Relaxed crystal structures

LaYNi2Te5 (P4mm), relaxed in r2SCAN+rVV10:
{"group": "P4mm", "cell": {"a": 4.273, "c": 12.832}, "sites": [["La", "1a", 0, 0, 0], ["Y", "1b", 0.5, 0.5, 0.4178], ["Ni", "2c", 0.5, 0, 0.2348], ["Te", "1a", 0, 0, 0.3413], ["Te", "1b", 0.5, 0.5, 0.1344], ["Te", "1b", 0.5, 0.5, 0.8785], ["Te", "2c", 0.5, 0, 0.607]]}

LaYNi2Te5 (Cmcm), relaxed in r2SCAN+rVV10:
{"group": "Cmcm", "cell": {"a": 4.385, "b": 45.939, "c": 4.388}, "sites": [["La", "4c", 0, 0.8064, 0.25], ["Y", "4c", 0, 0.592, 0.25], ["Ni", "4c", 0, 0.142, 0.25], ["Ni", "4c", 0, 0.358, 0.25], ["Te", "4c", 0, 0.25, 0.25], ["Te", "4c", 0, 0.6721, 0.25], ["Te", "4c", 0, 0.887, 0.25], ["Te", "4c", 0, 0.04, 0.25], ["Te", "4c", 0, 0.46, 0.25]]}

LaYNi2Te5 (P2/m), relaxed in r2SCAN+rVV10:
{"group": "P2/m", "cell": {"a": 7.904, "b": 4.923, "c": 11.793, "beta": 90.96}, "sites": [["La", "2n", 0.1094, 0.5, 0.3322], ["Y", "2n", 0.6006, 0.5, 0.163], ["Ni", "2m", 0.1547, 0, 0.038], ["Ni", "2m", 0.6582, 0, 0.4756], ["Te", "1c", 0, 0, 0.5], ["Te", "1d", 0.5, 0, 0], ["Te", "2n", 0.2212, 0.5, 0.0727], ["Te", "2n", 0.7104, 0.5, 0.4188], ["Te", "2m", 0.4237, 0, 0.3132], ["Te", "2m", 0.8985, 0, 0.1804]]}

LaYCu2Te5 (P2/m), no spin, relaxed in r2SCAN+rVV10:
{"group": "P2/m", "cell": {"a": 8.165, "b": 4.772, "c": 12.203, "beta": 89.19}, "sites": [["La", "2n", 0.1119, 0.5, 0.3315], ["Y", "2n", 0.6113, 0.5, 0.1751], ["Cu", "2m", 0.1414, 0, 0.0359], ["Cu", "2m", 0.6499, 0, 0.4778], ["Te", "1c", 0, 0, 0.5], ["Te", "1d", 0.5, 0, 0], ["Te", "2n", 0.2489, 0.5, 0.073], ["Te", "2n", 0.7274, 0.5, 0.4153], ["Te", "2m", 0.4098, 0, 0.3104], ["Te", "2m", 0.895, 0, 0.1832]]}

LaYNi2Te5 (P1), relaxed in r2SCAN+rVV10:
{"group": "P1", "cell": {"a": 7.833, "b": 7.911, "c": 40.249, "alpha": 87.85, "beta": 94.36, "gamma": 119.66}, "sites": [["La", "1a", 0.441, 0.667, 0.3222], ["La", "1a", 0.768, 0.3189, 0.3231], ["La", "1a", 0.8302, 0.6699, 0.4985], ["La", "1a", 0.8462, 0.3201, 0.588], ["La", "1a", 0.2141, 0.6678, 0.6774], ["La", "1a", 0.23, 0.3181, 0.7668], ["La", "1a", 0.2922, 0.6679, 0.9433], ["La", "1a", 0.6188, 0.3207, 0.9423], ["Y", "1a", 0.1349, 0.6688, 0.4118], ["Y", "1a", 0.4614, 0.3167, 0.4119], ["Y", "1a", 0.1503, 0.3145, 0.4989], ["Y", "1a", 0.523, 0.6716, 0.5881], ["Y", "1a", 0.5374, 0.3163, 0.6773], ["Y", "1a", 0.9101, 0.6735, 0.7665], ["Y", "1a", 0.5989, 0.6713, 0.8535], ["Y", "1a", 0.9253, 0.319, 0.8536], ["Ni", "1a", 0.3233, 0.6622, 0.03], ["Ni", "1a", 0.8147, 0.6405, 0.0336], ["Ni", "1a", 0.3447, 0.174, 0.0335], ["Ni", "1a", 0.8134, 0.1724, 0.0334], ["Ni", "1a", 0.3489, 0.6627, 0.0956], ["Ni", "1a", 0.8517, 0.6659, 0.0997], ["Ni", "1a", 0.3467, 0.1604, 0.0997], ["Ni", "1a", 0.8524, 0.1611, 0.0997], ["Ni", "1a", 0.3756, 0.6626, 0.1647], ["Ni", "1a", 0.8749, 0.66, 0.1657], ["Ni", "1a", 0.3776, 0.163, 0.1657], ["Ni", "1a", 0.8749, 0.1627, 0.1657], ["Ni", "1a", 0.4023, 0.6612, 0.2337], ["Ni", "1a", 0.905, 0.6679, 0.2338], ["Ni", "1a", 0.3978, 0.16, 0.2338], ["Ni", "1a", 0.9053, 0.161, 0.2337], ["Te", "1a", 0.4742, -0.002, -0.0016], ["Te", "1a", -0.027, 0.4889, -0.0021], ["Te", "1a", 0.4828, 0.4966, -0.0021], ["Te", "1a", 0.6719, 0.3297, 0.0693], ["Te", "1a", 0.1643, 0.3189, 0.0633], ["Te", "1a", 0.6813, 0.8354, 0.0631], ["Te", "1a", 0.1635, 0.8349, 0.0633], ["Te", "1a", 0.0289, -0.0054, 0.1318], ["Te", "1a", 0.5271, -0.0096, 0.1318], ["Te", "1a", 0.0336, 0.4973, 0.1319], ["Te", "1a", 0.5265, 0.497, 0.1319], ["Te", "1a", 0.7223, 0.3295, 0.1983], ["Te", "1a", 0.2219, 0.3288, 0.1988], ["Te", "1a", 0.7231, 0.8295, 0.1987], ["Te", "1a", 0.2222, 0.8299, 0.1987], ["Te", "1a", 0.0808, -0.0049, 0.266], ["Te", "1a", 0.5838, -0.0046, 0.267], ["Te", "1a", 0.0805, 0.4968, 0.2677], ["Te", "1a", 0.582, 0.4914, 0.2677], ["Te", "1a", 0.4308, -0.0074, 0.3677], ["Te", "1a", 0.1279, 0.346, 0.3696], ["Te", "1a", 0.7745, 0.641, 0.3698], ["Te", "1a", 0.1583, 0.0003, 0.4553], ["Te", "1a", 0.454, 0.6283, 0.4548], ["Te", "1a", 0.8243, 0.3409, 0.4538], ["Te", "1a", 0.8379, -0.0069, 0.5438], ["Te", "1a", 0.174, 0.6387, 0.5424], ["Te", "1a", 0.5026, 0.3507, 0.5444], ["Te", "1a", 0.5309, -0.0059, 0.6329], ["Te", "1a", 0.2209, 0.3486, 0.6317], ["Te", "1a", 0.8395, 0.6392, 0.6339], ["Te", "1a", 0.2237, -0.0055, 0.7221], ["Te", "1a", 0.5579, 0.6373, 0.7212], ["Te", "1a", 0.8865, 0.3494, 0.7233], ["Te", "1a", 0.9026, -0.0122, 0.8104], ["Te", "1a", 0.2362, 0.6469, 0.8119], ["Te", "1a", 0.6063, 0.3597, 0.8109], ["Te", "1a", 0.6313, -0.0051, 0.8984], ["Te", "1a", 0.2856, 0.3469, 0.8958], ["Te", "1a", 0.9335, 0.6424, 0.8959]]}

LaYNi2Te5 (C2), relaxed in r2SCAN+rVV10:
{"group": "C2", "cell": {"a": 6.302, "b": 6.346, "c": 91.255, "beta": 89.9}, "sites": [["La", "4c", 0.2581, 0.2497, 0.1784], ["La", "4c", 0.2557, 0.2498, 0.2777], ["La", "4c", 0.2532, 0.25, 0.3771], ["La", "4c", 0.2506, 0.25, 0.4767], ["Y", "4c", 0.7546, 0.2505, 0.125], ["Y", "4c", 0.757, 0.2497, 0.2237], ["Y", "4c", 0.7545, 0.2499, 0.3231], ["Y", "4c", 0.752, 0.25, 0.4225], ["Ni", "4c", 0.1133, 0.6454, 0.0127], ["Ni", "4c", 0.8691, 0.6554, 0.0368], ["Ni", "4c", 0.1206, 0.6552, 0.0626], ["Ni", "4c", 0.8719, 0.6545, 0.0875], ["Ni", "4c", -0.009, 0.0087, 0.023], ["Ni", "4c", -0.0045, 0.0116, 0.0496], ["Ni", "4c", 0.0008, 0.0084, 0.0758], ["Ni", "4c", 0.0108, 0.0051, 0.1027], ["Te", "4c", 0.2332, 0.266, 0.0111], ["Te", "4c", 0.7606, 0.2718, 0.0368], ["Te", "4c", 0.2311, 0.2705, 0.0624], ["Te", "4c", 0.7655, 0.2646, 0.0883], ["Te", "4c", 0.2614, 0.2529, 0.1149], ["Te", "4c", 0.2573, 0.2497, 0.2145], ["Te", "4c", 0.2548, 0.2499, 0.3139], ["Te", "4c", 0.2522, 0.25, 0.4133], ["Te", "4c", 0.7578, 0.2497, 0.1886], ["Te", "4c", 0.7554, 0.2499, 0.2881], ["Te", "4c", 0.7529, 0.25, 0.3875], ["Te", "4c", 0.7503, 0.25, 0.4865], ["Te", "4c", 0.0084, 0.0001, 0.1506], ["Te", "4c", 0.0087, 0.4991, 0.1508], ["Te", "4c", 0.0064, -0.0002, 0.25], ["Te", "4c", 0.0063, 0.4998, 0.25], ["Te", "4c", 0.0039, -0.0001, 0.3494], ["Te", "4c", 0.0038, 0.4999, 0.3494], ["Te", "4c", 0.0013, 0, 0.4489], ["Te", "4c", 0.0013, 0.5, 0.4489]]}

LaYTe4 (P4mm), no spin, relaxed in r2SCAN+rVV10:
{"group": "P4mm", "cell": {"a": 4.489, "c": 9.051}, "sites": [["Y", "1b", 0.5, 0.5, 0.735], ["La", "1a", 0, 0, 0.2788], ["Te", "2c", 0.5, 0, 0.0001], ["Te", "1a", 0, 0, 0.6432], ["Te", "1b", 0.5, 0.5, 0.3829]]}

LaYNi2Te5 (C2), relaxed in r2SCAN+rVV10:
{"group": "C2", "cell": {"a": 6.223, "b": 6.259, "c": 98.523, "beta": 90.35}, "sites": [["La", "4c", 0.7262, 0.25, 0.2444], ["La", "4c", 0.2313, 0.2499, 0.2964], ["La", "4c", 0.7432, 0.2497, 0.4262], ["La", "4c", 0.248, 0.2497, 0.4782], ["Y", "4c", 0.7175, 0.2433, 0.1568], ["Y", "4c", 0.222, 0.2501, 0.2024], ["Y", "4c", 0.7352, 0.2499, 0.3384], ["Y", "4c", 0.2393, 0.2498, 0.3842], ["Ni", "4c", 0.1166, 0.6403, 0.0116], ["Ni", "4c", 0.8666, 0.6363, 0.0332], ["Ni", "4c", 0.8619, 0.6402, 0.0788], ["Ni", "4c", 0.0892, 0.6461, 0.1017], ["Ni", "4c", 0.8405, 0.6524, 0.1232], ["Ni", "4c", -0.0084, 0, 0.0224], ["Ni", "4c", -0.0043, 0.005, 0.068], ["Ni", "4c", -0.035, 0.0049, 0.1124], ["Te", "4c", 0.2299, 0.2572, 0.0105], ["Te", "4c", 0.749, 0.2538, 0.0347], ["Te", "4c", 0.2419, 0.2599, 0.0559], ["Te", "4c", 0.744, 0.2551, 0.0792], ["Te", "4c", 0.202, 0.262, 0.1005], ["Te", "4c", 0.7321, 0.2656, 0.1245], ["Te", "4c", 0.2279, 0.2373, 0.1478], ["Te", "4c", -0.0292, -0.0013, 0.1794], ["Te", "4c", 0.7229, 0.25, 0.2107], ["Te", "4c", 0.2253, 0.25, 0.2348], ["Te", "4c", -0.0212, 0, 0.2704], ["Te", "4c", -0.0212, 0.4999, 0.2704], ["Te", "4c", 0.7322, 0.2499, 0.3059], ["Te", "4c", 0.2344, 0.25, 0.3301], ["Te", "4c", -0.0127, -0.0003, 0.3613], ["Te", "4c", 0.7401, 0.2498, 0.3925], ["Te", "4c", 0.2422, 0.2497, 0.4167], ["Te", "4c", -0.0044, -0.0003, 0.4522], ["Te", "4c", -0.0044, 0.4997, 0.4522], ["Te", "4c", 0.7489, 0.2497, 0.4875]]}

LaYNi2Te5 (P2/m), relaxed in r2SCAN+rVV10:
{"group": "P2/m", "cell": {"a": 9.244, "b": 7.314, "c": 7.82, "beta": 82.15}, "sites": [["La", "2m", 0.2684, 0, 0.1048], ["Y", "2n", 0.8135, 0.5, 0.2384], ["Ni", "2m", 0.3528, 0, 0.5789], ["Ni", "2n", 0.3951, 0.5, 0.3623], ["Te", "4o", 0.2067, 0.2505, 0.4494], ["Te", "4o", 0.5572, 0.2409, 0.2256], ["Te", "2i", 0, 0.243, 0]]}

LaYNi2Te5 (P1), relaxed in r2SCAN+rVV10:
{"group": "P1", "cell": {"a": 4.416, "b": 4.415, "c": 97.883, "alpha": 89.66, "beta": 88.37, "gamma": 90.21}, "sites": [["La", "1a", -0.022, 0, 0.0443], ["La", "1a", 0.3956, 0.483, 0.1752], ["La", "1a", -0.1374, -0.0238, 0.2275], ["La", "1a", 0.211, 0.5475, 0.6736], ["La", "1a", -0.322, 0.0407, 0.7258], ["La", "1a", 0.0957, 0.5239, 0.8567], ["La", "1a", -0.4374, 0.017, 0.9093], ["La", "1a", 0.035, 0.5114, 0.9532], ["Y", "1a", 0.4514, 0.4945, 0.0866], ["Y", "1a", -0.0776, -0.0115, 0.1327], ["Y", "1a", 0.3359, 0.4697, 0.2699], ["Y", "1a", -0.1949, -0.0084, 0.316], ["Y", "1a", 0.2395, 0.5607, 0.5852], ["Y", "1a", -0.2615, 0.053, 0.6313], ["Y", "1a", 0.1514, 0.5352, 0.7682], ["Y", "1a", -0.3776, 0.0293, 0.8143], ["Ni", "1a", 0.2664, 0.2586, 0.3484], ["Ni", "1a", 0.0253, 0.0284, 0.3717], ["Ni", "1a", 0.2614, 0.2734, 0.3935], ["Ni", "1a", 0.018, 0.0393, 0.4171], ["Ni", "1a", 0.253, 0.2849, 0.4388], ["Ni", "1a", 0.0076, 0.0512, 0.4624], ["Ni", "1a", 0.2423, 0.2971, 0.4841], ["Ni", "1a", -0.0036, 0.0656, 0.5077], ["Ni", "1a", 0.2306, 0.3125, 0.5295], ["Ni", "1a", -0.0113, 0.0831, 0.5527], ["Ni", "1a", -0.223, 0.482, 0.3368], ["Ni", "1a", -0.2154, 0.5126, 0.3827], ["Ni", "1a", -0.2255, 0.5225, 0.4279], ["Ni", "1a", -0.2354, 0.5353, 0.4733], ["Ni", "1a", -0.2482, 0.5478, 0.5184], ["Ni", "1a", -0.2404, 0.5784, 0.5644], ["Te", "1a", -0.0053, 0.5035, 0.0178], ["Te", "1a", 0.4947, 0.0034, 0.0178], ["Te", "1a", 0.4717, 0.4987, 0.0543], ["Te", "1a", -0.0436, -0.0044, 0.0786], ["Te", "1a", -0.0633, 0.4915, 0.11], ["Te", "1a", 0.4169, 0.4874, 0.1414], ["Te", "1a", -0.0984, -0.0157, 0.1657], ["Te", "1a", -0.121, 0.4796, 0.2015], ["Te", "1a", 0.379, -0.0204, 0.2015], ["Te", "1a", 0.3564, 0.4749, 0.2373], ["Te", "1a", -0.159, -0.0286, 0.2616], ["Te", "1a", 0.321, -0.0336, 0.293], ["Te", "1a", 0.2871, 0.4897, 0.3245], ["Te", "1a", -0.2338, -0.0165, 0.3492], ["Te", "1a", 0.2945, 0.532, 0.3707], ["Te", "1a", -0.242, 0.0077, 0.3948], ["Te", "1a", 0.2848, 0.543, 0.4159], ["Te", "1a", -0.2517, 0.0182, 0.44], ["Te", "1a", 0.275, 0.5554, 0.4612], ["Te", "1a", -0.262, 0.0311, 0.4853], ["Te", "1a", 0.2628, 0.5684, 0.5064], ["Te", "1a", -0.2736, 0.0439, 0.5305], ["Te", "1a", 0.2642, 0.583, 0.552], ["Te", "1a", -0.2543, 0.0744, 0.5767], ["Te", "1a", 0.2533, 0.0563, 0.6082], ["Te", "1a", 0.2327, 0.552, 0.6396], ["Te", "1a", -0.2829, 0.0488, 0.6639], ["Te", "1a", -0.3055, 0.5441, 0.6997], ["Te", "1a", 0.1945, 0.0441, 0.6997], ["Te", "1a", 0.172, 0.5394, 0.7355], ["Te", "1a", -0.3433, 0.0363, 0.7597], ["Te", "1a", -0.3631, 0.5322, 0.7912], ["Te", "1a", 0.1172, 0.5282, 0.8226], ["Te", "1a", -0.3981, 0.0251, 0.8469], ["Te", "1a", -0.4207, 0.5205, 0.8827], ["Te", "1a", 0.0793, 0.0205, 0.8827], ["Te", "1a", 0.0569, 0.5159, 0.9183], ["Te", "1a", -0.4587, 0.0127, 0.9432], ["Te", "1a", -0.4816, 0.508, 0.9796], ["Te", "1a", 0.0183, 0.0079, 0.9796]]}

La2Y2Te7 (P-4m2), no spin, relaxed in r2SCAN+rVV10:
{"group": "P-4m2", "cell": {"a": 4.428, "c": 17.867}, "sites": [["Y", "2g", 0, 0.5, 0.126], ["La", "2g", 0, 0.5, 0.6428], ["Te", "1a", 0, 0, 0], ["Te", "2g", 0, 0.5, 0.8283], ["Te", "2g", 0, 0.5, 0.3048], ["Te", "1d", 0, 0, 0.5], ["Te", "1c", 0.5, 0.5, 0.5]]}

LaYTe3 (C2/c), no spin, relaxed in r2SCAN+rVV10:
{"group": "C2/c", "cell": {"a": 7.696, "b": 13.603, "c": 7.672, "beta": 108.85}, "sites": [["La", "4e", 0, 0.5858, 0.25], ["Y", "4e", 0, 0.9114, 0.25], ["Te", "4c", 0.25, 0.25, 0], ["Te", "8f", 0.2339, 0.0748, 0.4939]]}

LaYNi2Te5 (C2), relaxed in r2SCAN+rVV10:
{"group": "C2", "cell": {"a": 6.283, "b": 6.314, "c": 94.12, "beta": 90.44}, "sites": [["La", "4c", 0.2196, 0.2478, 0.2301], ["La", "4c", 0.7258, 0.2491, 0.284], ["La", "4c", 0.7367, 0.2498, 0.3805], ["La", "4c", 0.7474, 0.25, 0.4773], ["Y", "4c", 0.2211, 0.262, 0.1387], ["Y", "4c", 0.7141, 0.2468, 0.1865], ["Y", "4c", 0.2307, 0.2495, 0.3281], ["Y", "4c", 0.2416, 0.2499, 0.4247], ["Ni", "4c", 0.1157, 0.6555, 0.0121], ["Ni", "4c", 0.8723, 0.6558, 0.0346], ["Ni", "4c", 0.1032, 0.6572, 0.0589], ["Ni", "4c", 0.8597, 0.6579, 0.0814], ["Ni", "4c", 0.087, 0.6593, 0.1053], ["Ni", "4c", -0.0064, 0.0174, 0.0234], ["Ni", "4c", -0.0171, 0.0189, 0.07], ["Ni", "4c", -0.047, 0.0199, 0.1173], ["Te", "4c", 0.2318, 0.2765, 0.011], ["Te", "4c", 0.7557, 0.2768, 0.0357], ["Te", "4c", 0.2204, 0.2779, 0.0576], ["Te", "4c", 0.7441, 0.2778, 0.0823], ["Te", "4c", 0.2018, 0.2742, 0.1045], ["Te", "4c", 0.7095, 0.2718, 0.13], ["Te", "4c", -0.039, 0.4966, 0.1625], ["Te", "4c", 0.2153, 0.2473, 0.1949], ["Te", "4c", 0.7184, 0.2475, 0.2202], ["Te", "4c", -0.0273, -0.0016, 0.2571], ["Te", "4c", -0.0273, 0.4984, 0.2571], ["Te", "4c", 0.2269, 0.2493, 0.2941], ["Te", "4c", 0.7297, 0.2494, 0.3191], ["Te", "4c", -0.0164, -0.0004, 0.3536], ["Te", "4c", -0.0164, 0.4996, 0.3536], ["Te", "4c", 0.2379, 0.2498, 0.3907], ["Te", "4c", 0.7406, 0.2499, 0.4157], ["Te", "4c", -0.0056, 0, 0.4503], ["Te", "4c", -0.0056, 0.4999, 0.4503], ["Te", "4c", 0.2485, 0.25, 0.487]]}

LaYNi2Te5 (P21/m), relaxed in r2SCAN+rVV10:
{"group": "P2_1/m", "cell": {"a": 8.686, "b": 4.134, "c": 26.594, "beta": 92.53}, "sites": [["La", "2e", 0.0595, 0.25, 0.3278], ["La", "2e", 0.1055, 0.25, 0.9122], ["Y", "2e", 0.5633, 0.25, 0.2587], ["Y", "2e", 0.6155, 0.25, 0.923], ["Ni", "2e", 0.2436, 0.25, 0.4385], ["Ni", "2e", 0.5349, 0.25, 0.4715], ["Ni", "2e", 0.5922, 0.25, 0.5674], ["Ni", "2e", 0.8416, 0.25, 0.8174], ["Te", "2e", 0.1349, 0.25, 0.0405], ["Te", "2e", 0.2246, 0.25, 0.6846], ["Te", "2e", 0.3045, 0.25, 0.5312], ["Te", "2e", 0.326, 0.25, 0.1658], ["Te", "2e", 0.3646, 0.25, 0.8255], ["Te", "2e", 0.4487, 0.25, 0.378], ["Te", "2e", 0.6275, 0.25, 0.0459], ["Te", "2e", 0.7098, 0.25, 0.724], ["Te", "2e", 0.9101, 0.25, 0.573], ["Te", "2e", 0.9824, 0.25, 0.1877]]}

La2Y2Te7 (C2/m), no spin, relaxed in r2SCAN+rVV10:
{"group": "C2/m", "cell": {"a": 18.813, "b": 4.283, "c": 8.721, "beta": 103.51}, "sites": [["La", "4i", 0.1311, 0, 0.8166], ["Y", "4i", 0.133, 0, 0.3123], ["Te", "2a", 0, 0, 0], ["Te", "4i", 0.5039, 0, 0.3334], ["Te", "4i", 0.6894, 0, 0.5863], ["Te", "4i", 0.6858, 0, 0.1014]]}
